Relaxed crystal structures

Mg2PtSi (P63/mmc), relaxed in HSE06+D3:
{"group": "P6_3/mmc", "cell": {"a": 4.214, "c": 8.289}, "sites": [["Si", "2b", 0, 0, 0.25], ["Pt", "2c", "1/3", "2/3", 0.25], ["Mg", "4f", "1/3", "2/3", 0.5829]]}

K2MgSn (P63/mmc), relaxed in HSE06+D3:
{"group": "P6_3/mmc", "cell": {"a": 5.155, "c": 11.576}, "sites": [["Mg", "2b", 0, 0, 0.25], ["Sn", "2c", "1/3", "2/3", 0.25], ["K", "4f", "1/3", "2/3", 0.5804]]}

Rb2CaSn (P63/mmc), relaxed in HSE06+D3:
{"group": "P6_3/mmc", "cell": {"a": 5.656, "c": 12.09}, "sites": [["Ca", "2b", 0, 0, 0.25], ["Sn", "2c", "1/3", "2/3", 0.25], ["Rb", "4f", "1/3", "2/3", 0.5762]]}

Rb2LiSb (P63/mmc), relaxed in HSE06+D3:
{"group": "P6_3/mmc", "cell": {"a": 5.221, "c": 11.676}, "sites": [["Li", "2b", 0, 0, 0.25], ["Sb", "2c", "1/3", "2/3", 0.25], ["Rb", "4f", "1/3", "2/3", 0.5849]]}

Cs2MgSn (P63/mmc), relaxed in r2SCAN+rVV10:
{"group": "P6_3/mmc", "cell": {"a": 5.3, "c": 14.522}, "sites": [["Mg", "2b", 0, 0, 0.25], ["Sn", "2c", "1/3", "2/3", 0.25], ["Cs", "4f", "1/3", "2/3", 0.5875]]}

K2PtTe (P63/mmc), relaxed in r2SCAN+rVV10:
{"group": "P6_3/mmc", "cell": {"a": 4.817, "c": 11.221}, "sites": [["Pt", "2b", 0, 0, 0.25], ["Te", "2c", "1/3", "2/3", 0.25], ["K", "4f", "1/3", "2/3", 0.5833]]}

Cs2KSb (P63/mmc), relaxed in HSE06+D3:
{"group": "P6_3/mmc", "cell": {"a": 6.075, "c": 11.666}, "sites": [["K", "2b", 0, 0, 0.25], ["Sb", "2c", "1/3", "2/3", 0.25], ["Cs", "4f", "1/3", "2/3", 0.5838]]}

Cs2LiBi (P63/mmc), relaxed in HSE06+D3:
{"group": "P6_3/mmc", "cell": {"a": 5.385, "c": 12.846}, "sites": [["Li", "2b", 0, 0, 0.25], ["Bi", "2c", "1/3", "2/3", 0.25], ["Cs", "4f", "1/3", "2/3", 0.5864]]}

Cs2KBi (P63/mmc), relaxed in HSE06+D3:
{"group": "P6_3/mmc", "cell": {"a": 6.17, "c": 11.814}, "sites": [["K", "2b", 0, 0, 0.25], ["Bi", "2c", "1/3", "2/3", 0.25], ["Cs", "4f", "1/3", "2/3", 0.5836]]}

Cs2RbBi (P63/mmc), relaxed in r2SCAN+rVV10:
{"group": "P6_3/mmc", "cell": {"a": 6.466, "c": 11.914}, "sites": [["Rb", "2b", 0, 0, 0.25], ["Bi", "2c", "1/3", "2/3", 0.25], ["Cs", "4f", "1/3", "2/3", 0.5841]]}

Na2MgSi (P63/mmc), relaxed in r2SCAN+rVV10:
{"group": "P6_3/mmc", "cell": {"a": 4.743, "c": 9.583}, "sites": [["Mg", "2b", 0, 0, 0.25], ["Si", "2c", "1/3", "2/3", 0.25], ["Na", "4f", "1/3", "2/3", 0.5786]]}

Na2MgSi (P63/mmc), relaxed in HSE06+D3:
{"group": "P6_3/mmc", "cell": {"a": 4.657, "c": 9.27}, "sites": [["Mg", "2b", 0, 0, 0.25], ["Si", "2c", "1/3", "2/3", 0.25], ["Na", "4f", "1/3", "2/3", 0.5773]]}

Na2MgSi (F-43m), relaxed in HSE06+D3:
{"group": "F-43m", "cell": {"a": 6.736}, "sites": [["Na", "4a", 0, 0, 0], ["Na", "4c", 0.25, 0.25, 0.25], ["Mg", "4b", 0.5, 0.5, 0.5], ["Si", "4d", 0.75, 0.75, 0.75]]}

Na2MgSi (P4/nmm), relaxed in HSE06+D3:
{"group": "P4/nmm", "origin": 2, "cell": {"a": 4.684, "c": 7.013}, "sites": [["Mg", "2a", 0.75, 0.25, 0], ["Na", "2b", 0.75, 0.25, 0.5], ["Si", "2c", 0.25, 0.25, 0.219], ["Na", "2c", 0.25, 0.25, 0.7426]]}
